Relaxed crystal structures

RbNbOCl4 (C2), relaxed in HSE06+D3:
{"group": "C2", "cell": {"a": 11.946, "b": 4.028, "c": 7.47, "beta": 109.6}, "sites": [["Rb", "2a", 0, 0, 0], ["Nb", "2b", 0, 0.5682, 0.5], ["O", "2b", 0, 0.9982, 0.5], ["Cl", "4c", 0.1422, 0.493, 0.3461], ["Cl", "4c", 0.152, 0.4943, 0.8014]]}

NbO2I (P21/m), relaxed in HSE06+D3:
{"group": "P2_1/m", "cell": {"a": 3.885, "b": 3.73, "c": 10.421, "beta": 100.89}, "sites": [["Nb", "2e", 0.1156, 0.25, 0.1348], ["O", "2e", 0.5777, 0.25, 0.1486], ["O", "2e", 0.0263, 0.75, 0.0653], ["I", "2e", 0.1769, 0.75, 0.3547]]}

NbO2Br (P21/m), relaxed in HSE06+D3:
{"group": "P2_1/m", "cell": {"a": 3.854, "b": 3.651, "c": 9.75, "beta": 101.71}, "sites": [["Nb", "2e", 0.1121, 0.25, 0.1482], ["O", "2e", 0.58, 0.25, 0.166], ["O", "2e", 0.0154, 0.75, 0.0679], ["Br", "2e", 0.1776, 0.75, 0.3615]]}

NbO2Cl (P21/m), relaxed in HSE06+D3:
{"group": "P2_1/m", "cell": {"a": 3.942, "b": 3.793, "c": 9.752, "beta": 101.36}, "sites": [["Nb", "2e", 0.1406, 0.25, 0.1384], ["O", "2e", 0.5826, 0.25, 0.1347], ["O", "2e", 0.0502, 0.75, 0.0861], ["Cl", "2e", 0.1872, 0.25, 0.3747]]}

TaNbO4Br2 (Pm), relaxed in HSE06+D3:
{"group": "Pm", "cell": {"a": 3.814, "b": 3.674, "c": 9.73, "beta": 101.44}, "sites": [["Nb", "1a", 0.105, 0, 0.148], ["O", "1a", 0.581, 0, 0.1682], ["O", "1b", 0.0231, 0.5, 0.0666], ["Br", "1b", 0.1728, 0.5, 0.3608], ["Ta", "1b", 0.9241, 0.5, 0.8513], ["O", "1b", 0.4144, 0.5, 0.8321], ["O", "1a", 0.9716, 0, 0.9326], ["Br", "1a", 0.8143, 0, 0.6378]]}

TaNbO4Br2 (Amm2), relaxed in HSE06+D3:
{"group": "Amm2", "cell": {"a": 3.68, "b": 3.788, "c": 19.089}, "sites": [["Nb", "2a", 0, 0, 0.074], ["O", "2a", 0, 0, 0.5845], ["O", "2b", 0.5, 0, 0.0332], ["Br", "2b", 0.5, 0, 0.1805], ["Ta", "2b", 0.5, 0, 0.9257], ["O", "2b", 0.5, 0, 0.4151], ["O", "2a", 0, 0, 0.9665], ["Br", "2a", 0, 0, 0.8191]]}

TaNbO4Br2 (Cm), relaxed in HSE06+D3:
{"group": "Cm", "cell": {"a": 20.245, "b": 3.704, "c": 3.855, "beta": 100.93}, "sites": [["Nb", "2a", 0.07, 0, 0.122], ["O", "2a", 0.0711, 0, 0.5815], ["O", "2a", 0.5376, 0, 0.0391], ["Br", "2a", 0.1922, 0, 0.1809], ["Ta", "2a", 0.4295, 0, 0.8998], ["O", "2a", 0.4226, 0, 0.4108], ["O", "2a", 0.9657, 0, 0.9546], ["Br", "2a", 0.8267, 0, 0.8164]]}

NbSbO4Cl2 (Pm), relaxed in r2SCAN+rVV10:
{"group": "Pm", "cell": {"a": 3.85, "b": 3.829, "c": 9.945, "beta": 101.04}, "sites": [["Nb", "1a", 0.11, 0, 0.143], ["O", "1a", 0.5743, 0, 0.1437], ["O", "1b", 0.0372, 0.5, 0.0838], ["Cl", "1a", 0.1749, 0, 0.3776], ["Sb", "1b", 0.9158, 0.5, 0.8652], ["O", "1b", 0.4233, 0.5, 0.8774], ["O", "1a", 0.9486, 0, 0.9213], ["Cl", "1b", 0.8013, 0.5, 0.6298]]}

NbOBr2 (C2), relaxed in optB86b-vdW:
{"group": "C2", "cell": {"a": 13.966, "b": 3.881, "c": 7.021, "beta": 105.4}, "sites": [["Nb", "4c", -0.0004, 0.04, 0.2147], ["O", "4c", -0.0011, 0.5134, 0.2216], ["Br", "4c", 0.1559, 0.0075, 0.0842], ["Br", "4c", 0.1327, 0.0023, 0.5689]]}

TaNbO4Cl2 (Pm), relaxed in HSE06+D3:
{"group": "Pm", "cell": {"a": 3.8, "b": 3.631, "c": 9.161, "beta": 101.66}, "sites": [["Ta", "1a", 0, 0, 0], ["Nb", "1b", 0.1332, 0.5, 0.3193], ["O", "1a", 0.1359, 0, 0.2287], ["O", "1a", 0.4836, 0, 0.9761], ["O", "1b", 0.023, 0.5, 0.0904], ["O", "1b", 0.678, 0.5, 0.3441], ["Cl", "1a", 0.2689, 0, 0.5266], ["Cl", "1b", 0.8965, 0.5, 0.7921]]}
